Relaxed structures from a DFT study of interstitial Al in PdAl (P213)

They can include metastable forms and reference structures, such as a clean host or a free molecule. Learned potentials proposed many of the starting structures, and made any amorphous part.

A periodic cell (64 Al and 64 Pd atoms), relaxed in r2SCAN:
128
Lattice="9.731 9.731 0 9.731 0 9.731 9.731 -9.731 0" pbc="T T T"
Pd 10.45 -9.012 0.719
Pd 5.585 -4.146 0.719
Pd 10.45 -4.146 0.719
Pd 15.316 -4.146 0.719
Pd 5.585 0.719 0.719
Pd 10.45 0.719 0.719
Pd 15.316 0.719 0.719
Pd 10.45 5.585 0.719
Al 11.407 -6.542 0.756
Al 6.542 -1.677 0.756
Al 11.407 -1.677 0.756
Al 16.273 -1.677 0.756
Al 6.542 3.189 0.756
Al 11.407 3.189 0.756
Al 16.273 3.189 0.756
Al 11.407 8.054 0.756
Pd 9.012 -6.579 1.714
Pd 13.877 -6.579 1.714
Al 8.055 -4.109 1.676
Al 12.92 -4.109 1.676
Pd 4.146 -1.714 1.714
Pd 9.012 -1.714 1.714
Pd 13.877 -1.714 1.714
Pd 18.743 -1.714 1.714
Al 3.189 0.756 1.676
Al 8.054 0.756 1.676
Al 12.92 0.756 1.676
Al 17.785 0.756 1.676
Pd 9.012 3.152 1.714
Pd 13.877 3.152 1.714
Al 8.054 5.622 1.676
Al 12.92 5.622 1.676
Pd 11.445 -5.584 3.152
Pd 16.31 -5.584 3.152
Al 10.487 -3.189 3.189
Al 15.353 -3.189 3.189
Pd 6.579 -0.719 3.152
Pd 11.445 -0.719 3.152
Pd 16.31 -0.719 3.152
Pd 21.176 -0.719 3.152
Al 5.622 1.677 3.189
Al 10.487 1.677 3.189
Al 15.353 1.677 3.189
Al 20.218 1.677 3.189
Pd 11.445 4.146 3.152
Pd 16.31 4.146 3.152
Al 10.487 6.542 3.189
Al 15.353 6.542 3.189
Pd 12.883 -8.017 4.146
Al 13.84 -5.622 4.109
Pd 8.017 -3.152 4.146
Pd 12.883 -3.152 4.146
Pd 17.748 -3.152 4.146
Al 8.975 -0.756 4.109
Al 13.84 -0.756 4.109
Al 18.706 -0.756 4.109
Pd 8.017 1.714 4.146
Pd 12.883 1.714 4.146
Pd 17.748 1.714 4.146
Al 8.975 4.109 4.109
Al 13.84 4.109 4.109
Al 18.706 4.109 4.109
Pd 12.883 6.579 4.146
Al 13.84 8.975 4.109
Pd 15.316 -9.012 5.585
Al 16.273 -6.542 5.622
Pd 10.45 -4.146 5.585
Pd 15.316 -4.146 5.585
Pd 20.181 -4.146 5.585
Al 11.407 -1.677 5.622
Al 16.273 -1.677 5.622
Al 21.138 -1.676 5.622
Pd 10.45 0.719 5.585
Pd 15.316 0.719 5.585
Pd 20.181 0.719 5.585
Al 11.407 3.189 5.622
Al 16.273 3.189 5.622
Al 21.138 3.189 5.622
Pd 15.316 5.585 5.585
Al 16.273 8.055 5.622
Al 12.92 -4.109 6.542
Al 17.785 -4.109 6.542
Al 8.055 0.756 6.542
Al 12.92 0.756 6.542
Al 17.785 0.756 6.542
Al 22.651 0.756 6.542
Al 12.92 5.622 6.542
Al 17.785 5.622 6.542
Pd 13.877 -6.579 6.579
Pd 18.743 -6.579 6.579
Pd 9.012 -1.714 6.579
Pd 13.877 -1.714 6.579
Pd 18.743 -1.714 6.579
Pd 23.608 -1.714 6.579
Pd 13.877 3.152 6.579
Pd 18.743 3.152 6.579
Pd 16.31 -5.584 8.017
Pd 21.176 -5.585 8.017
Pd 11.445 -0.719 8.017
Pd 16.31 -0.719 8.017
Pd 21.176 -0.719 8.017
Pd 26.041 -0.719 8.017
Pd 16.31 4.146 8.017
Pd 21.176 4.146 8.017
Al 15.353 -3.189 8.055
Al 20.218 -3.189 8.055
Al 10.487 1.677 8.055
Al 15.353 1.677 8.055
Al 20.218 1.677 8.055
Al 25.084 1.677 8.055
Al 15.353 6.542 8.055
Al 20.218 6.542 8.055
Pd 17.748 -8.017 9.012
Al 18.706 -5.622 8.975
Pd 12.883 -3.152 9.012
Pd 17.748 -3.152 9.012
Pd 22.614 -3.152 9.012
Al 13.84 -0.756 8.975
Al 18.706 -0.756 8.975
Al 23.571 -0.756 8.975
Pd 12.883 1.714 9.012
Pd 17.748 1.714 9.012
Pd 22.614 1.714 9.012
Al 13.84 4.109 8.975
Al 18.706 4.109 8.975
Al 23.571 4.109 8.975
Pd 17.748 6.579 9.012
Al 18.706 8.975 8.975

A periodic cell (65 Al and 64 Pd atoms), relaxed in r2SCAN:
129
Lattice="9.731 9.731 0 9.731 0 9.731 9.731 -9.731 0" pbc="T T T"
Pd 10.464 -9.044 0.739
Pd 10.45 -4.287 0.686
Pd 5.614 -4.155 0.696
Pd 15.329 -4.144 0.724
Al 11.399 -1.715 0.733
Pd 5.595 0.743 0.706
Pd 10.466 0.714 0.703
Pd 15.317 0.705 0.713
Al 6.621 3.223 0.743
Pd 10.456 5.574 0.732
Al 16.271 -1.685 0.76
Al 6.516 -1.631 0.772
Al 16.211 3.143 0.772
Al 11.412 3.187 0.752
Al 11.422 8.007 0.788
Al 11.779 -6.59 1.272
Pd 8.992 -6.567 1.742
Al 12.938 -4.087 1.695
Al 8.047 -4.044 1.73
Pd 4.156 -1.727 1.712
Pd 9.025 -1.705 1.687
Pd 13.883 -1.713 1.707
Pd 18.749 -1.715 1.725
Al 3.257 0.7 1.684
Al 12.929 0.744 1.661
Al 17.777 0.745 1.685
Al 8.068 0.768 1.663
Pd 13.864 3.141 1.722
Pd 9.027 3.165 1.716
Al 8.07 5.628 1.686
Al 12.938 5.603 1.683
Pd 14.07 -6.563 1.77
Pd 11.463 -0.743 3.106
Al 10.524 1.688 3.11
Pd 16.308 4.147 3.148
Pd 16.356 -5.569 3.174
Al 10.486 -3.174 3.174
Al 15.365 -3.187 3.183
Pd 6.58 -0.72 3.15
Pd 16.309 -0.722 3.153
Pd 21.178 -0.718 3.154
Al 5.67 1.658 3.215
Al 15.347 1.67 3.191
Pd 11.451 4.145 3.156
Al 10.491 6.534 3.2
Al 15.354 6.536 3.189
Pd 11.439 -5.508 3.329
Al 20.174 1.658 3.252
Pd 12.877 -7.997 4.117
Al 13.884 -5.616 4.143
Pd 12.908 -3.151 4.146
Pd 17.755 -3.149 4.144
Al 8.959 -0.785 4.061
Al 13.845 -0.753 4.096
Al 18.702 -0.761 4.115
Pd 8.044 1.724 4.135
Pd 12.888 1.707 4.133
Pd 17.737 1.718 4.146
Al 8.998 4.098 4.146
Al 13.843 4.106 4.112
Pd 12.887 6.583 4.134
Al 13.836 8.972 4.108
Pd 8.019 -3.144 4.158
Al 18.674 4.121 4.154
Pd 10.469 0.66 5.391
Pd 15.304 -9.012 5.575
Al 16.288 -6.546 5.605
Pd 10.43 -4.126 5.614
Pd 15.316 -4.123 5.581
Pd 20.176 -4.144 5.59
Al 11.416 -1.713 5.578
Al 16.279 -1.666 5.617
Al 21.137 -1.681 5.619
Pd 15.318 0.723 5.58
Pd 20.173 0.709 5.598
Al 11.403 3.175 5.617
Al 16.262 3.191 5.627
Pd 15.328 5.587 5.579
Al 16.273 8.053 5.626
Al 21.125 3.168 5.667
Al 12.918 -4.113 6.544
Al 17.767 -4.094 6.517
Al 8 0.746 6.474
Al 12.945 0.735 6.524
Al 22.635 0.747 6.524
Al 17.776 0.77 6.533
Al 12.957 5.656 6.505
Pd 13.848 -6.601 6.556
Pd 9.035 -1.687 6.585
Pd 13.881 -1.716 6.554
Pd 18.738 -1.702 6.574
Pd 23.614 -1.704 6.575
Pd 13.872 3.144 6.575
Pd 18.73 3.156 6.587
Al 17.779 5.637 6.558
Pd 18.777 -6.582 6.718
Al 10.44 1.157 7.683
Pd 16.133 -5.593 7.939
Pd 21.266 -5.496 7.927
Al 15.319 -3.147 8.046
Pd 11.524 -0.899 8.023
Pd 16.288 -0.676 7.999
Pd 21.177 -0.726 8.011
Pd 26.045 -0.723 8.015
Al 25.038 1.643 8.04
Pd 21.171 4.14 8.022
Pd 16.305 4.15 8.016
Al 20.207 -3.186 8.059
Al 15.316 1.697 8.063
Al 20.218 1.678 8.05
Al 15.35 6.543 8.056
Al 20.2 6.494 8.068
Al 18.719 -0.68 8.938
Pd 17.719 -8.04 8.998
Al 18.192 -5.253 9.02
Pd 12.906 -3.184 9.032
Pd 22.618 -3.159 9.017
Pd 17.691 -2.962 8.993
Al 23.566 -0.77 8.971
Al 13.857 -0.744 8.976
Pd 12.743 1.745 9.012
Pd 17.746 1.727 8.996
Pd 22.606 1.698 9.006
Al 13.845 4.103 8.986
Al 18.71 4.111 8.975
Al 23.526 4.093 8.993
Pd 17.74 6.563 9.02
Al 18.69 8.909 9.019
Al 19.889 -6.875 9.304

A periodic cell (65 Al and 64 Pd atoms), relaxed in r2SCAN:
129
Lattice="9.731 9.731 0 9.731 0 9.731 9.731 -9.731 0" pbc="T T T"
Al 11.517 -6.055 0.492
Al 10.34 -9.123 0.608
Pd 5.737 0.721 0.646
Pd 5.602 -4.178 0.7
Pd 15.33 -4.125 0.711
Pd 10.378 -3.994 0.721
Al 6.573 -1.71 0.747
Pd 10.454 0.722 0.722
Pd 15.296 0.722 0.708
Al 6.604 3.224 0.739
Al 16.302 3.172 0.745
Pd 10.44 5.564 0.721
Al 16.268 -1.671 0.753
Al 11.421 -1.64 0.769
Al 11.414 3.177 0.755
Al 11.462 7.911 0.786
Pd 9.04 -6.615 1.712
Pd 14 -6.505 1.666
Al 8.037 -4.117 1.674
Al 12.951 -4.055 1.732
Pd 4.197 -1.851 1.694
Pd 8.99 -1.687 1.724
Pd 13.879 -1.697 1.725
Pd 18.773 -1.618 1.672
Al 8.092 0.769 1.69
Al 12.909 0.755 1.682
Al 17.643 0.787 1.73
Pd 13.883 3.136 1.701
Pd 9.022 3.164 1.705
Al 12.927 5.549 1.655
Al 8.064 5.65 1.681
Al 3.676 0.492 1.785
Pd 11.662 -7.8 1.93
Pd 6.552 -0.711 3.131
Pd 21.175 -0.691 3.116
Pd 16.296 4.129 3.141
Pd 11.433 4.152 3.136
Pd 16.325 -5.563 3.153
Pd 11.398 -5.463 3.226
Al 15.349 -3.191 3.193
Al 10.471 -3.127 3.224
Pd 11.437 -0.709 3.164
Pd 16.282 -0.738 3.174
Al 5.676 1.732 3.219
Al 10.487 1.682 3.177
Al 15.281 1.655 3.195
Al 15.367 6.505 3.197
Al 10.477 6.571 3.172
Al 19.955 1.786 3.675
Al 13.829 -5.633 4.097
Pd 8.001 -3.141 4.14
Pd 17.748 -3.14 4.132
Al 13.818 -0.759 4.127
Al 18.702 -0.762 4.12
Al 8.95 -0.742 4.104
Pd 8.035 1.725 4.147
Al 8.972 4.127 4.086
Al 13.83 4.098 4.098
Al 18.645 4.165 4.116
Pd 12.873 6.564 4.128
Pd 12.885 -3.137 4.168
Pd 12.868 1.701 4.152
Pd 17.611 1.695 4.196
Al 13.848 8.913 4.165
Pd 12.958 -8.065 4.268
Al 11.387 3.196 5.549
Pd 15.338 -9.02 5.598
Al 16.272 -6.538 5.617
Pd 10.443 -4.133 5.606
Pd 15.313 -4.15 5.581
Pd 20.163 -4.129 5.553
Al 11.413 -1.667 5.649
Al 16.26 -1.687 5.624
Al 21.137 -1.695 5.613
Pd 10.453 0.709 5.564
Pd 15.285 0.701 5.601
Al 16.237 3.198 5.635
Pd 15.313 5.581 5.581
Al 16.268 8.052 5.616
Pd 20.184 0.646 5.736
Al 21.195 3.219 5.676
Al 12.925 -4.113 6.54
Al 17.775 -4.106 6.528
Pd 9.014 -1.732 6.548
Al 8.061 0.754 6.536
Al 12.929 5.635 6.505
Al 17.784 5.617 6.536
Pd 13.9 -6.577 6.593
Pd 18.724 -6.556 6.55
Pd 13.864 -1.715 6.59
Pd 18.719 -1.717 6.577
Pd 23.603 -1.731 6.589
Al 12.904 0.746 6.571
Al 17.752 0.747 6.572
Al 22.687 0.739 6.603
Pd 13.861 3.141 6.563
Pd 18.752 3.131 6.551
Pd 21.157 -5.535 7.879
Al 10.518 1.73 7.911
Pd 16.322 -5.599 8.016
Al 15.356 -3.202 8.043
Al 20.21 -3.159 8.021
Pd 16.309 -0.743 8.013
Pd 21.187 -0.741 8.043
Pd 26.01 -0.717 7.999
Al 15.345 1.674 8.036
Pd 16.321 4.14 8
Pd 21.188 4.147 8.034
Pd 11.404 -0.69 8.113
Al 20.232 1.69 8.091
Al 25.112 1.681 8.063
Al 15.348 6.536 8.052
Al 20.216 6.537 8.06
Al 13.897 4.117 8.913
Al 18.721 4.104 8.949
Al 18.611 8.88 8.88
Pd 17.845 -8.058 9.041
Al 18.701 -5.61 8.97
Pd 12.906 -3.181 8.992
Pd 17.745 -3.153 8.987
Pd 22.594 -3.179 9.02
Al 13.852 -0.761 8.969
Al 18.706 -0.756 8.974
Al 23.567 -0.782 8.989
Pd 12.848 1.712 9.04
Pd 17.775 1.724 8.989
Pd 22.627 1.706 9.021
Al 23.59 4.086 8.971
Pd 17.731 6.548 9.013

A periodic cell (65 Al and 64 Pd atoms), relaxed in r2SCAN:
129
Lattice="9.731 9.731 0 9.731 0 9.731 9.731 -9.731 0" pbc="T T T"
Pd 5.591 0.671 0.53
Pd 10.426 -9.002 0.714
Al 11.409 -6.535 0.743
Pd 10.438 -4.112 0.72
Pd 15.297 -4.133 0.728
Al 6.538 -1.702 0.716
Pd 10.44 0.734 0.718
Pd 15.295 0.72 0.737
Pd 10.45 5.598 0.718
Pd 5.552 -4.115 0.753
Al 11.401 -1.655 0.756
Al 16.259 -1.67 0.757
Al 6.525 3.186 0.756
Al 11.384 3.201 0.766
Al 16.247 3.179 0.806
Al 11.394 8.064 0.764
Al 3.122 0.757 1.613
Al 8.079 5.667 1.644
Pd 8.97 -6.59 1.695
Al 8.04 -4.103 1.683
Al 12.889 -4.083 1.655
Pd 4.157 -1.676 1.724
Pd 9.002 -1.705 1.692
Pd 13.86 -1.691 1.713
Pd 18.736 -1.693 1.713
Al 8.067 0.746 1.663
Al 12.898 0.781 1.672
Al 17.757 0.758 1.663
Pd 8.994 3.155 1.714
Pd 13.852 3.167 1.726
Al 12.9 5.648 1.697
Pd 13.898 -6.571 1.857
Al 5.563 1.17 2.822
Pd 11.255 -5.582 3.078
Pd 16.388 -5.486 3.066
Pd 11.41 -0.665 3.138
Pd 16.298 -0.715 3.15
Al 15.329 -3.176 3.197
Al 10.441 -3.136 3.185
Pd 6.645 -0.888 3.162
Pd 21.167 -0.712 3.154
Al 10.438 1.708 3.202
Al 15.34 1.689 3.189
Al 20.16 1.653 3.179
Pd 11.427 4.161 3.155
Pd 16.293 4.151 3.161
Al 15.322 6.505 3.207
Al 10.472 6.553 3.194
Pd 12.841 -8.029 4.137
Pd 12.813 -2.95 4.132
Al 18.688 -0.759 4.11
Al 8.979 -0.733 4.115
Al 13.841 -0.669 4.077
Pd 12.867 1.738 4.135
Pd 17.728 1.709 4.144
Al 8.967 4.114 4.125
Al 13.832 4.122 4.113
Al 18.648 4.104 4.132
Al 13.312 -5.242 4.159
Pd 8.028 -3.173 4.171
Pd 17.74 -3.148 4.156
Pd 7.865 1.756 4.151
Pd 12.862 6.574 4.159
Al 13.812 8.92 4.157
Al 15.01 -6.864 4.444
Pd 15.317 -9.033 5.609
Pd 15.302 -4.277 5.555
Pd 10.467 -4.144 5.566
Pd 20.182 -4.133 5.593
Al 16.252 -1.704 5.603
Al 21.124 -1.674 5.63
Al 11.369 -1.62 5.642
Pd 15.319 0.725 5.573
Pd 20.169 0.716 5.582
Pd 10.448 0.754 5.576
Al 11.474 3.234 5.612
Al 16.264 3.198 5.622
Al 21.063 3.153 5.642
Pd 15.309 5.585 5.602
Al 16.275 8.018 5.658
Al 16.631 -6.579 6.141
Al 12.921 0.779 6.532
Al 17.782 0.755 6.53
Pd 13.845 -6.556 6.613
Pd 18.923 -6.552 6.64
Al 17.791 -4.075 6.565
Al 12.899 -4.033 6.6
Pd 9.009 -1.716 6.582
Pd 13.878 -1.694 6.557
Pd 18.735 -1.703 6.577
Pd 23.602 -1.704 6.595
Al 8.11 0.711 6.554
Al 22.63 0.756 6.555
Pd 13.88 3.176 6.586
Pd 18.717 3.152 6.591
Al 12.923 5.639 6.556
Al 17.791 5.614 6.553
Pd 21.209 -5.558 8.043
Al 15.339 -3.163 8.044
Pd 11.433 -0.709 8.02
Pd 16.315 -0.732 7.976
Pd 21.162 -0.711 8.022
Pd 26.031 -0.707 8.023
Al 15.377 1.699 7.98
Pd 16.304 4.156 8.026
Pd 21.161 4.158 8.018
Al 20.218 -3.176 8.053
Al 10.523 1.669 8.085
Al 20.199 1.681 8.061
Al 25.027 1.669 8.122
Al 15.344 6.545 8.07
Al 20.206 6.547 8.059
Pd 16.292 -5.497 8.199
Al 13.811 -0.774 8.931
Pd 17.73 -7.986 8.987
Al 18.737 -5.605 9.013
Pd 12.872 -3.133 9.027
Pd 17.761 -3.14 9.016
Pd 22.608 -3.138 9.014
Al 18.698 -0.742 8.966
Al 23.555 -0.75 8.985
Pd 12.897 1.735 9.005
Pd 17.741 1.718 9.002
Pd 22.59 1.729 9.015
Al 13.851 4.109 9.015
Al 18.696 4.117 8.981
Al 23.527 4.132 9.024
Pd 17.74 6.594 9.004
Al 18.689 8.983 8.978
